Relaxed structures from a DFT study of these cases:
- a regular C-C bond with added 2 H near the interface of SiO2 on the polar faces of 4H-SiC (model 4)
- a regular C-C bond near the interface of SiO2 on the polar faces of 4H-SiC (model 4)

They can include metastable forms and reference structures, such as a clean host or a free molecule. Learned potentials proposed many of the starting structures, and made any amorphous part.

A periodic cell (C92H10O62Si118, charge +1, net moment 1 μB), relaxed in r2SCAN:
282
Lattice="11.0972 0 0 -0.4268 11.089 0 -0.2095 -0.4619 25.8273" pbc="T T T"
C 8.885 4.122 0.644
C 10.215 9.213 0.556
C 1.645 0.393 0.71
C 9.738 1.123 0.718
C 6.713 1.918 0.688
C 0.761 3.329 0.712
C 7.175 9.964 0.679
C 4.179 10.667 0.74
C 3.768 2.575 0.829
C 5.921 4.716 0.81
C 2.945 5.534 0.78
C -0.044 6.279 0.761
C 8.045 7.032 0.789
C 5.069 7.737 0.824
C 2.181 8.562 0.764
Si 6.314 0.152 1.254
Si 0.351 1.608 1.344
Si 8.451 2.372 1.297
Si 10.594 4.569 1.341
Si 1.679 6.789 1.304
Si 9.769 7.519 1.308
Si 0.805 9.748 1.312
Si 8.919 10.459 1.253
Si 3.348 0.843 1.376
Si 2.478 3.818 1.356
Si 7.627 5.305 1.371
Si 4.644 6.007 1.362
Si 6.769 8.239 1.378
Si 5.444 3.058 1.515
Si 3.841 8.972 1.513
C 6.347 0.13 3.195
C 0.363 1.599 3.235
C 8.469 2.351 3.212
C 10.602 4.559 3.237
C 1.661 6.792 3.222
C 9.764 7.525 3.218
C 0.795 9.727 3.217
C 8.91 10.462 3.18
C 3.353 0.848 3.267
C 2.489 3.814 3.258
C 7.623 5.295 3.263
C 4.654 6.019 3.266
C 6.774 8.258 3.264
C 3.808 8.988 3.348
C 5.475 3.062 3.35
Si 9.749 1.105 3.836
Si -0.054 6.292 3.846
Si 10.182 9.24 3.846
Si 7.2 9.987 3.843
Si 1.641 0.364 3.866
Si 6.777 1.835 3.882
Si 3.758 2.575 3.911
Si 0.782 3.325 3.869
Si 8.902 4.064 3.87
Si 5.923 4.801 3.91
Si 2.93 5.543 3.865
Si 8.06 7.026 3.869
Si 5.083 7.745 3.913
Si 2.075 8.5 3.883
Si 4.227 10.729 3.894
C 9.748 1.105 5.739
C -0.06 6.285 5.744
C 10.18 9.244 5.742
C 7.195 9.986 5.746
C 1.644 0.368 5.759
C 6.775 1.839 5.775
C 3.773 2.58 5.789
C 0.784 3.321 5.759
C 8.902 4.059 5.761
C 5.921 4.802 5.788
C 2.927 5.543 5.758
C 8.052 7.022 5.761
C 5.069 7.757 5.79
C 2.069 8.503 5.769
C 4.219 10.727 5.78
Si 8.052 0.61 6.394
Si 5.066 1.354 6.415
Si 2.065 2.097 6.399
Si 10.177 2.825 6.39
Si 7.202 3.566 6.404
Si 4.206 4.309 6.395
Si 1.216 5.049 6.377
Si 9.331 5.786 6.381
Si 6.345 6.528 6.405
Si 3.353 7.266 6.395
Si 0.36 8.01 6.383
Si 8.472 8.753 6.377
Si 5.494 9.49 6.405
Si 2.504 10.23 6.393
Si 10.603 10.968 6.376
C -0.065 -0.114 8.273
C 8.048 0.61 8.294
C 5.066 1.351 8.318
C 2.071 2.106 8.296
C 10.176 2.823 8.299
C 7.202 3.568 8.305
C 4.211 4.304 8.285
C 1.215 5.046 8.27
C 9.324 5.786 8.279
C 6.332 6.531 8.293
C 3.35 7.262 8.291
C 0.357 8.011 8.283
C 8.466 8.755 8.275
C 5.488 9.491 8.314
C 2.503 10.23 8.291
Si 1.645 0.381 8.892
Si 9.746 1.096 8.925
Si 6.779 1.842 8.929
Si 3.786 2.587 8.92
Si 0.781 3.333 8.915
Si 8.91 4.064 8.924
Si 5.915 4.802 8.902
Si 2.925 5.525 8.892
Si -0.063 6.274 8.887
Si 8.038 7.025 8.884
Si 5.051 7.765 8.922
Si 2.073 8.5 8.899
Si 10.171 9.256 8.887
Si 7.198 9.984 8.931
Si 4.202 10.715 8.945
C 1.646 0.391 10.765
C 9.738 1.089 10.834
C 6.789 1.842 10.824
C 3.803 2.585 10.821
C 0.773 3.336 10.816
C 8.913 4.073 10.838
C 5.915 4.805 10.79
C 2.924 5.505 10.776
C -0.059 6.275 10.769
C 8.032 7.032 10.759
C 5.042 7.765 10.83
C 2.07 8.493 10.786
C 10.171 9.261 10.77
C 7.192 9.988 10.841
C 4.194 10.713 10.868
Si 9.755 7.523 11.329
Si 3.335 0.884 11.449
Si 0.347 1.599 11.409
Si 5.522 3.076 11.432
Si 2.494 3.773 11.434
Si 7.619 5.314 11.399
Si 4.615 6.023 11.397
Si 1.657 6.747 11.373
Si 6.764 8.263 11.429
Si 0.792 9.752 11.358
Si 6.339 0.131 11.481
Si 8.493 2.347 11.475
Si 10.612 4.588 11.489
Si 3.745 8.982 11.489
Si 8.898 10.448 11.508
C 9.752 7.521 13.15
C 1.698 6.679 13.226
C 0.804 9.76 13.203
C 0.321 1.591 13.27
C 5.685 3.119 13.322
C 2.484 3.639 13.348
C 7.617 5.35 13.3
C 4.598 6.009 13.295
C 6.763 8.258 13.331
C 6.328 0.153 13.391
C 3.268 0.98 13.372
C 8.535 2.363 13.401
C 10.604 4.629 13.507
C 3.72 8.989 13.479
C 8.893 10.409 13.546
H 4.676 2.83 13.711
Si 5.92 4.844 13.809
Si 8.116 7.064 13.829
Si 1.577 0.356 13.88
Si 2.911 5.422 13.903
Si -0.01 6.482 13.949
Si 5.071 7.72 13.918
Si 9.776 1.09 13.997
Si 6.86 1.86 13.991
C 3.158 2.397 13.964
Si 0.739 3.285 13.976
Si 8.86 4.133 14.018
Si 1.883 8.418 13.95
Si 10.325 9.098 13.954
Si 4.152 10.787 13.993
Si 7.108 9.956 14.07
H 3.277 2.442 15.046
C 0.358 8.011 15.175
O 1.421 0.42 15.528
O 2.862 5.397 15.542
O 8.413 7.015 15.456
O 5.37 7.475 15.538
O 9.994 1.181 15.641
O 6.991 1.931 15.634
O 0.767 3.025 15.62
O 8.544 4.374 15.648
O 5.632 4.88 15.575
O 4.203 10.719 15.636
O 6.716 9.893 15.704
H 5.711 4.044 16.127
Si 0.401 1.526 16.183
H 0.36 8.063 16.257
Si 8.461 5.773 16.494
Si 5.593 6.307 16.6
Si 5.408 10.261 16.628
Si 2.874 5.493 17.149
Si 6.767 1.865 17.226
O 7.03 6.029 17.312
O 5.593 3.016 17.43
O 9.773 5.736 17.411
O 1.422 6.088 17.535
O 4.28 6.291 17.523
O 6.168 0.43 17.588
O 4.875 9.196 17.747
O 0.524 1.468 17.765
O 3.222 4.106 17.913
O 8.02 2.036 18.232
Si -0.04 6.203 18.263
Si 4.521 3.434 18.624
O -0.372 7.754 18.598
Si 0.257 0.877 19.239
O -0.563 10.382 19.163
O 3.91 2.17 19.349
Si 4.6 9.567 19.324
O 3.946 -0.339 19.508
O 5.445 4.292 19.647
O 0.044 5.216 19.56
Si 0 8.943 19.638
O 1.605 8.965 19.734
O 10.129 1.762 19.845
Si 8.514 1.967 19.804
O 6.001 9.934 19.978
O 1.641 0.983 20.073
Si 3.257 0.955 20.166
O 2.257 6.429 20.216
O 4.053 8.291 20.163
O 7.956 3.385 20.398
Si 2.545 7.981 20.612
O 7.925 0.758 20.715
Si 1.087 5.429 20.768
Si 6.474 3.893 20.863
O 8.301 9.302 20.945
O -0.489 8.49 21.113
Si 7.076 10.33 21.081
O 1.821 4.132 21.409
O 5.827 2.606 21.581
O 3.664 1.13 21.728
O 8.582 6.764 21.719
Si 9.175 8.267 21.813
O 6.553 5.158 21.853
O 0.402 6.165 22.033
O 2.161 8.192 22.185
Si 4.597 2.181 22.519
O 6.542 10.063 22.587
Si 7.497 6.118 22.747
O 3.825 3.538 22.941
Si 2.462 4.367 22.907
Si 1.396 7.019 23.029
O 2.619 5.948 23.3
O 6.633 7.381 23.369
O 9.189 8.561 23.418
Si 6.241 8.946 23.733
O 5.218 1.545 23.878
O 8.238 5.18 23.881
O 4.634 9.036 23.944
O 7.661 2.555 24.046
O 2.972 -0.334 24.138
O 0.977 1.427 24.107
O 10.132 3.278 24.09
O 1.502 3.907 24.093
O -0.009 10.053 24.071
O 0.335 7.464 24.167
Si 10.382 8.679 24.522
Si 8.658 3.739 24.578
Si 1.472 0.006 24.681
Si 0.475 2.846 24.695
Si 6.281 2.28 24.863
Si 3.465 9.632 24.876
O 7.035 9.47 25.049
O 5.745 3.839 25.217
O 2.449 8.336 25.199
H 9.536 0.673 25.445
H 2.773 5.082 25.517
H -0.257 5.799 25.494
H 7.797 6.571 25.525
H 3.623 2.125 25.563
H 4.798 7.28 25.559

A periodic cell (C92H10O62Si118, charge +1, net moment 1 μB), relaxed in r2SCAN:
282
Lattice="11.0972 0 0 -0.4268 11.089 0 -0.2095 -0.4619 25.8273" pbc="T T T"
C 8.883 4.119 0.646
C 10.212 9.211 0.554
C 1.642 0.391 0.71
C 9.735 1.121 0.718
C 6.711 1.916 0.69
C 0.759 3.328 0.71
C 7.174 9.961 0.684
C 4.178 10.665 0.742
C 3.766 2.574 0.829
C 5.919 4.715 0.809
C 2.943 5.533 0.778
C -0.047 6.277 0.762
C 8.043 7.031 0.79
C 5.068 7.736 0.826
C 2.18 8.56 0.765
Si 6.313 0.151 1.252
Si 0.349 1.606 1.339
Si 8.449 2.371 1.294
Si 10.591 4.567 1.337
Si 1.676 6.788 1.301
Si 9.767 7.519 1.305
Si 0.801 9.746 1.307
Si 8.918 10.457 1.252
Si 3.345 0.841 1.371
Si 2.475 3.816 1.351
Si 7.625 5.303 1.368
Si 4.641 6.006 1.358
Si 6.767 8.237 1.379
Si 5.442 3.056 1.513
Si 3.839 8.971 1.511
C 6.346 0.129 3.196
C 0.36 1.599 3.234
C 8.467 2.35 3.212
C 10.6 4.559 3.236
C 1.659 6.792 3.22
C 9.761 7.525 3.218
C 0.792 9.726 3.216
C 8.908 10.462 3.182
C 3.351 0.848 3.266
C 2.487 3.814 3.255
C 7.621 5.295 3.262
C 4.652 6.019 3.265
C 6.772 8.257 3.267
C 3.806 8.987 3.349
C 5.473 3.062 3.35
Si 9.746 1.105 3.833
Si -0.056 6.292 3.842
Si 10.18 9.24 3.844
Si 7.198 9.987 3.841
Si 1.638 0.363 3.861
Si 6.776 1.834 3.878
Si 3.755 2.575 3.904
Si 0.779 3.326 3.863
Si 8.901 4.064 3.866
Si 5.921 4.801 3.904
Si 2.928 5.544 3.859
Si 8.059 7.026 3.867
Si 5.081 7.745 3.91
Si 2.072 8.5 3.879
Si 4.225 10.728 3.889
C 9.746 1.105 5.739
C -0.062 6.286 5.742
C 10.178 9.245 5.742
C 7.193 9.987 5.747
C 1.641 0.367 5.756
C 6.774 1.84 5.775
C 3.769 2.58 5.787
C 0.781 3.323 5.755
C 8.901 4.06 5.76
C 5.92 4.804 5.787
C 2.924 5.546 5.754
C 8.051 7.023 5.762
C 5.067 7.758 5.79
C 2.067 8.504 5.767
C 4.217 10.727 5.778
Si 8.05 0.611 6.392
Si 5.064 1.353 6.404
Si 2.058 2.096 6.387
Si 10.175 2.826 6.387
Si 7.202 3.568 6.396
Si 4.202 4.312 6.383
Si 1.214 5.05 6.372
Si 9.33 5.788 6.38
Si 6.344 6.531 6.4
Si 3.351 7.268 6.392
Si 0.358 8.011 6.382
Si 8.471 8.755 6.377
Si 5.493 9.491 6.403
Si 2.502 10.23 6.39
Si 10.6 10.969 6.375
C -0.069 -0.112 8.273
C 8.047 0.611 8.3
C 5.064 1.352 8.313
C 2.059 2.105 8.285
C 10.172 2.825 8.296
C 7.201 3.571 8.304
C 4.207 4.308 8.277
C 1.214 5.048 8.265
C 9.323 5.788 8.278
C 6.331 6.537 8.294
C 3.349 7.265 8.288
C 0.356 8.014 8.282
C 8.464 8.757 8.276
C 5.487 9.493 8.313
C 2.502 10.232 8.289
Si 1.641 0.378 8.89
Si 9.747 1.1 8.931
Si 6.781 1.842 8.908
Si 3.768 2.585 8.875
Si 0.776 3.338 8.912
Si 8.914 4.068 8.926
Si 5.913 4.813 8.875
Si 2.92 5.532 8.889
Si -0.063 6.277 8.887
Si 8.041 7.028 8.887
Si 5.047 7.77 8.924
Si 2.071 8.502 8.9
Si 10.17 9.258 8.889
Si 7.196 9.982 8.937
Si 4.202 10.713 8.945
C 1.645 0.394 10.761
C 9.732 1.094 10.838
C 3.778 2.583 10.794
C 0.771 3.338 10.809
C 8.915 4.074 10.837
C 5.913 4.817 10.799
C 2.925 5.51 10.77
C -0.057 6.277 10.766
C 8.031 7.032 10.757
C 5.043 7.77 10.826
C 2.072 8.498 10.784
C 10.171 9.266 10.768
C 7.191 9.993 10.845
C 6.784 1.852 10.851
C 4.198 10.717 10.868
Si 5.492 3.09 11.17
Si 9.758 7.526 11.33
Si 3.332 0.869 11.45
Si 0.348 1.603 11.413
Si 2.479 3.792 11.431
Si 7.636 5.317 11.418
Si 4.603 6.042 11.416
Si 1.656 6.754 11.377
Si 6.764 8.262 11.439
Si 0.792 9.753 11.363
Si 6.338 0.123 11.505
Si 8.506 2.36 11.501
Si 10.615 4.594 11.498
Si 3.746 8.984 11.5
Si 8.901 10.449 11.518
H 4.933 2.737 12.929
C 9.763 7.524 13.144
C 1.708 6.683 13.225
C 0.812 9.766 13.203
C 0.334 1.593 13.267
C 2.495 3.645 13.332
C 7.628 5.345 13.289
C 4.606 6.023 13.286
C 6.77 8.253 13.331
C 6.35 0.153 13.404
C 3.288 0.986 13.366
C 8.552 2.366 13.416
C 10.614 4.633 13.504
C 3.727 9.002 13.476
C 8.906 10.409 13.543
C 5.662 3.104 13.678
Si 8.128 7.059 13.829
Si 1.592 0.362 13.884
Si 5.941 4.92 13.934
Si 2.931 5.428 13.909
Si 9.798 1.086 14.006
C 3.091 2.384 13.966
Si 0.751 3.288 13.981
Si 8.871 4.148 14.04
Si 0 6.486 13.951
Si 5.073 7.734 13.953
Si 1.892 8.423 13.953
Si 10.335 9.098 13.956
Si 4.173 10.788 14.014
Si 6.93 1.815 14.092
Si 7.128 9.939 14.078
H 4.957 2.981 14.512
H 3.229 2.439 15.043
C 0.368 8.015 15.173
O 8.439 7.018 15.442
O 1.449 0.428 15.53
O 2.865 5.38 15.533
O 10.026 1.163 15.643
O 0.772 3.026 15.621
O 5.753 5.018 15.554
O 5.332 7.567 15.573
O 7.122 1.842 15.707
O 8.579 4.392 15.656
O 6.753 9.867 15.7
O 4.249 10.719 15.652
Si 0.423 1.526 16.199
H 0.368 8.064 16.255
Si 8.46 5.793 16.515
Si 5.631 6.298 16.562
Si 5.449 10.217 16.645
Si 2.925 5.489 17.147
Si 6.795 1.823 17.289
O 7.07 6.125 17.347
O 9.805 5.757 17.393
O 5.576 2.859 17.522
O 1.463 6.084 17.531
O 4.311 6.296 17.503
O 6.27 0.346 17.618
O 0.542 1.463 17.781
O 4.874 9.18 17.769
O 3.25 4.096 17.899
Si -0.003 6.212 18.244
O 8.056 2.019 18.285
Si 4.534 3.41 18.634
O -0.323 7.77 18.573
O 10.517 10.385 19.164
Si 0.258 0.876 19.258
Si 4.597 9.598 19.332
O 3.949 -0.292 19.465
O 3.829 2.25 19.459
O 5.464 4.291 19.647
O 0.059 5.237 19.554
Si 0.002 8.951 19.633
Si 8.538 1.97 19.85
O 1.603 9.006 19.77
O 10.155 1.777 19.88
O 5.98 9.985 20.01
O 1.627 0.953 20.113
Si 3.244 0.961 20.189
O 2.258 6.463 20.233
O 4.048 8.343 20.204
O 7.968 3.381 20.448
Si 2.542 8.013 20.636
O 7.971 0.755 20.77
Si 1.095 5.447 20.765
Si 6.469 3.884 20.869
O 8.273 9.271 20.943
O -0.506 8.47 21.095
Si 7.081 10.334 21.1
O 1.826 4.147 21.404
O 5.819 2.594 21.588
O 8.576 6.741 21.725
O 3.67 1.078 21.757
Si 9.165 8.246 21.802
O 6.536 5.141 21.879
O 0.403 6.166 22.041
O 2.154 8.203 22.213
Si 4.59 2.159 22.519
O 6.557 10.063 22.611
Si 7.488 6.104 22.752
Si 2.461 4.365 22.902
O 3.807 3.509 22.95
Si 1.397 7.015 23.038
O 2.624 5.945 23.308
O 6.635 7.373 23.382
O 9.191 8.549 23.409
Si 6.247 8.939 23.739
O 5.214 1.535 23.887
O 8.235 5.176 23.895
O 4.64 9.03 23.954
O 2.97 -0.34 24.144
O 0.982 1.426 24.108
O 7.66 2.547 24.051
O 10.126 3.266 24.092
O 1.49 3.915 24.088
O -0.014 10.05 24.073
O 0.337 7.458 24.182
Si 10.379 8.672 24.514
Si 8.655 3.733 24.577
Si 1.47 0.002 24.677
Si 0.475 2.846 24.688
Si 6.276 2.275 24.861
Si 3.466 9.628 24.874
O 7.042 9.46 25.058
O 5.741 3.835 25.219
O 2.453 8.331 25.204
H 9.532 0.671 25.445
H 2.769 5.082 25.515
H -0.259 5.799 25.494
H 7.794 6.57 25.526
H 3.623 2.124 25.562
H 4.799 7.281 25.561

A periodic cell (C92H10O62Si118, charge +1, net moment 1 μB), relaxed in r2SCAN:
282
Lattice="11.0972 0 0 -0.4268 11.089 0 -0.2095 -0.4619 25.8273" pbc="T T T"
C 8.888 4.115 0.642
C 10.219 9.207 0.553
C 1.649 0.387 0.709
C 9.742 1.118 0.715
C 6.715 1.913 0.687
C 0.764 3.323 0.71
C 7.18 9.958 0.675
C 4.185 10.661 0.74
C 3.771 2.57 0.827
C 5.925 4.708 0.804
C 2.951 5.528 0.777
C -0.039 6.273 0.759
C 8.051 7.027 0.786
C 5.073 7.731 0.823
C 2.188 8.556 0.761
Si 6.318 0.15 1.253
Si 0.355 1.603 1.342
Si 8.453 2.368 1.293
Si 10.596 4.563 1.338
Si 1.682 6.784 1.302
Si 9.774 7.517 1.305
Si 0.806 9.745 1.31
Si 8.925 10.455 1.252
Si 3.351 0.838 1.373
Si 2.48 3.812 1.353
Si 7.632 5.3 1.367
Si 4.647 6.003 1.361
Si 6.773 8.234 1.376
Si 5.447 3.051 1.514
Si 3.846 8.97 1.513
C 6.356 0.124 3.194
C 0.371 1.593 3.233
C 8.477 2.344 3.209
C 10.61 4.552 3.235
C 1.669 6.786 3.219
C 9.772 7.519 3.215
C 0.803 9.721 3.215
C 8.918 10.456 3.179
C 3.362 0.843 3.265
C 5.483 3.055 3.349
C 2.497 3.808 3.255
C 7.63 5.289 3.259
C 4.662 6.013 3.263
C 6.782 8.252 3.261
C 3.816 8.983 3.348
Si 9.759 1.098 3.837
Si -0.045 6.284 3.846
Si 10.192 9.233 3.847
Si 7.209 9.979 3.844
Si 1.652 0.358 3.868
Si 6.787 1.827 3.883
Si 3.767 2.569 3.913
Si 0.792 3.318 3.87
Si 8.912 4.055 3.869
Si 5.932 4.793 3.91
Si 2.94 5.536 3.866
Si 8.07 7.018 3.868
Si 5.093 7.738 3.914
Si 2.085 8.493 3.885
Si 4.237 10.722 3.896
C 9.76 1.1 5.737
C -0.05 6.28 5.741
C 10.19 9.24 5.74
C 7.204 9.98 5.743
C 1.655 0.363 5.759
C 6.785 1.833 5.773
C 3.782 2.575 5.788
C 0.795 3.316 5.759
C 8.913 4.053 5.757
C 5.93 4.798 5.785
C 2.936 5.538 5.756
C 8.063 7.018 5.756
C 5.078 7.753 5.787
C 2.079 8.498 5.769
C 4.228 10.723 5.78
Si 8.065 0.603 6.396
Si 5.076 1.349 6.421
Si 2.077 2.091 6.408
Si 10.19 2.819 6.396
Si 7.214 3.56 6.405
Si 4.216 4.302 6.4
Si 1.227 5.041 6.382
Si 9.342 5.78 6.383
Si 6.356 6.524 6.404
Si 3.364 7.259 6.401
Si 0.371 8.004 6.387
Si 8.484 8.747 6.379
Si 5.505 9.485 6.411
Si 2.516 10.224 6.401
Si 10.617 10.963 6.382
C -0.049 -0.116 8.275
C 8.063 0.603 8.287
C 5.077 1.347 8.319
C 2.085 2.102 8.3
C 10.19 2.819 8.3
C 7.214 3.564 8.297
C 4.221 4.299 8.284
C 1.226 5.04 8.27
C 9.335 5.782 8.274
C 6.343 6.533 8.283
C 3.36 7.255 8.292
C 0.369 8.007 8.28
C 8.477 8.752 8.271
C 5.496 9.49 8.315
C 2.515 10.226 8.294
Si 1.661 0.38 8.91
Si 9.758 1.093 8.933
Si 6.794 1.836 8.927
Si 3.797 2.584 8.938
Si 0.795 3.33 8.931
Si 8.92 4.061 8.93
Si 5.927 4.806 8.899
Si 2.933 5.518 8.906
Si -0.053 6.271 8.892
Si 8.048 7.024 8.886
Si 5.06 7.763 8.93
Si 2.084 8.496 8.908
Si 10.182 9.254 8.892
Si 7.208 9.981 8.938
Si 4.211 10.716 8.962
C 1.668 0.391 10.781
C 9.753 1.081 10.833
C 6.813 1.831 10.804
C 3.827 2.584 10.836
C 0.793 3.33 10.827
C 8.926 4.067 10.831
C 5.933 4.813 10.765
C 2.935 5.492 10.782
C -0.047 6.269 10.764
C 8.045 7.029 10.75
C 5.053 7.762 10.824
C 2.083 8.488 10.786
C 10.185 9.258 10.765
C 7.203 9.981 10.839
C 4.204 10.713 10.88
Si 9.764 7.52 11.329
Si 0.359 1.597 11.425
Si 5.565 3.089 11.411
Si 7.628 5.313 11.408
Si 4.626 6.019 11.41
Si 1.669 6.742 11.381
Si 6.771 8.255 11.438
Si 0.804 9.748 11.366
Si 6.351 0.131 11.492
Si 3.357 0.893 11.498
Si 8.505 2.343 11.482
Si 2.515 3.763 11.48
Si 10.622 4.586 11.496
Si 3.758 8.978 11.507
Si 8.908 10.441 11.515
C 9.759 7.516 13.142
C 1.703 6.675 13.224
C 0.806 9.746 13.202
C 0.327 1.583 13.28
C 5.744 3.136 13.257
C 7.623 5.344 13.284
C 4.6 6.004 13.279
C 6.769 8.245 13.327
C 6.338 0.15 13.393
C 3.273 0.953 13.43
C 8.544 2.356 13.398
C 2.474 3.643 13.401
H 4.755 2.83 13.519
C 10.601 4.632 13.488
C 3.729 8.978 13.481
C 8.9 10.398 13.528
Si 8.124 7.044 13.831
Si 1.572 0.327 13.895
Si 5.926 4.845 13.887
Si 2.925 5.42 13.919
Si -0.005 6.476 13.947
Si 5.079 7.697 13.949
Si 9.77 1.075 13.997
Si 6.863 1.867 14.007
Si 0.715 3.293 13.986
Si 8.86 4.134 14.016
Si 1.892 8.406 13.956
Si 10.329 9.082 13.955
Si 4.167 10.768 14.017
Si 7.116 9.937 14.069
C 3.118 2.376 14.175
H 3.996 2.651 14.753
H 2.473 2.188 15.026
C 0.363 8.001 15.174
O 8.445 6.995 15.444
O 1.356 0.392 15.54
O 5.698 4.906 15.513
O 2.833 5.412 15.545
O 9.941 1.134 15.644
O 6.965 1.925 15.641
O 0.659 3.013 15.631
O 8.595 4.36 15.637
O 5.359 7.493 15.561
O 6.747 9.856 15.692
O 4.24 10.691 15.653
Si 0.332 1.501 16.202
H 0.361 8.047 16.256
Si 8.464 5.752 16.496
Si 5.62 6.196 16.521
Si 5.449 10.217 16.639
Si 6.744 1.856 17.241
Si 2.903 5.488 17.156
O 7.056 6.026 17.307
O 9.798 5.73 17.392
O 4.322 6.242 17.496
O 6.275 0.361 17.588
O 5.525 2.866 17.559
O 1.451 6.106 17.552
O 0.489 1.446 17.78
O 4.866 9.186 17.764
O 3.186 4.092 17.922
O 8.028 2.05 18.225
Si -0.023 6.201 18.248
O -0.366 7.753 18.587
Si 4.476 3.416 18.656
O 10.483 10.372 19.171
Si 0.218 0.864 19.26
Si 4.578 9.592 19.323
O 3.935 -0.293 19.477
O 3.779 2.253 19.483
O 0.043 5.223 19.558
Si -0.023 8.94 19.632
O 5.396 4.303 19.676
Si 8.493 1.976 19.797
O 1.58 8.992 19.754
O 10.109 1.771 19.865
O 5.964 9.955 20.009
O 1.59 0.936 20.115
Si 3.209 0.951 20.197
O 2.244 6.45 20.238
O 4.025 8.333 20.187
O 7.92 3.382 20.41
Si 2.523 8.004 20.622
O 7.921 0.761 20.721
Si 1.081 5.434 20.765
Si 6.433 3.885 20.864
O 8.272 9.287 20.949
O -0.512 8.47 21.106
Si 7.064 10.338 21.084
O 1.814 4.137 21.41
O 5.799 2.592 21.595
O 8.564 6.748 21.722
O 3.64 1.071 21.767
Si 9.155 8.253 21.803
O 6.527 5.136 21.883
O 0.392 6.155 22.043
O 2.141 8.202 22.203
Si 4.569 2.151 22.522
O 6.551 10.069 22.604
Si 7.482 6.101 22.747
Si 2.451 4.364 22.904
O 3.79 3.5 22.968
Si 1.39 7.011 23.026
O 2.62 5.946 23.302
O 6.635 7.372 23.386
O 9.186 8.549 23.414
Si 6.25 8.941 23.73
O 5.205 1.529 23.889
O 8.236 5.172 23.89
O 7.657 2.542 24.048
O 4.643 9.024 23.954
O 2.972 -0.348 24.143
O 0.997 1.43 24.109
O 10.124 3.251 24.092
O 1.477 3.929 24.095
O -0.018 10.055 24.075
O 0.339 7.461 24.179
Si 10.38 8.672 24.51
Si 8.654 3.729 24.57
Si 1.474 0.001 24.674
Si 0.476 2.844 24.687
Si 6.274 2.269 24.855
Si 3.47 9.624 24.872
O 7.041 9.469 25.053
O 5.746 3.832 25.218
O 2.455 8.328 25.206
H 9.541 0.667 25.442
H 2.776 5.077 25.513
H -0.25 5.794 25.491
H 7.804 6.563 25.522
H 3.628 2.12 25.561
H 4.804 7.275 25.558
